Relaxed structures from a DFT study of the gas-phase abstraction Ni(tmeda)Cl2 + CH3 → Ni(tmeda)Cl + CH3Cl; tmeda: tetramethylethylenediamine

They can include metastable forms and fragments. Learned potentials proposed many of the starting structures.

A free molecule (6 C, 1 Cl, 16 H, 2 N and 1 Ni atoms, doublet), relaxed in ωB97X-D3(BJ):
26
pbc="F F F"
Ni -1.513 0.056 -0.467
C -0.694 0.188 2.3
H -0.123 -0.165 3.181
H -1.761 0.232 2.557
H -0.369 1.204 2.044
N -0.511 -0.714 1.152
C -0.997 -2.057 1.499
H -2.058 -1.997 1.777
H -0.906 -2.718 0.626
H -0.427 -2.488 2.345
C 0.903 -0.767 0.732
H 1.022 -1.652 0.091
H 1.573 -0.901 1.604
C 1.287 0.486 -0.046
H 2.334 0.406 -0.399
H 1.239 1.364 0.612
N 0.35 0.698 -1.155
C 0.668 -0.134 -2.321
H 1.636 0.159 -2.773
H -0.135 -0.026 -3.063
H 0.715 -1.193 -2.032
C 0.265 2.107 -1.553
H -0.522 2.211 -2.313
H -0.023 2.718 -0.686
H 1.227 2.477 -1.958
Cl -3.178 0.505 -1.754

The reactants' complex (7 C, 2 Cl, 19 H, 2 N and 1 Ni atoms, doublet), relaxed in ωB97X-D3(BJ):
31
pbc="F F F"
Ni -0.253 1.225 0.206
C -1.931 -0.838 -1.182
H -1.32 -0.639 -2.068
H -2.366 -1.852 -1.241
H -2.739 -0.097 -1.168
N -1.119 -0.705 0.041
C -1.948 -1.032 1.213
H -1.383 -0.826 2.13
H -2.26 -2.092 1.185
H -2.847 -0.402 1.21
C 0.042 -1.62 -0.02
H -0.258 -2.589 -0.46
H 0.367 -1.818 1.009
C 1.182 -1.006 -0.814
H 0.838 -0.734 -1.822
H 2.006 -1.736 -0.922
N 1.655 0.227 -0.16
C 2.542 0.974 -1.07
H 2.832 1.919 -0.591
H 2.014 1.205 -2
H 3.454 0.387 -1.286
C 2.43 -0.092 1.053
H 2.761 0.84 1.524
H 1.816 -0.617 1.79
H 3.309 -0.709 0.787
Cl -0.388 1.949 -1.895
Cl 0.116 1.475 2.375
C -1.955 2.179 0.512
H -1.658 3.233 0.538
H -2.346 1.836 1.474
H -2.594 1.955 -0.348
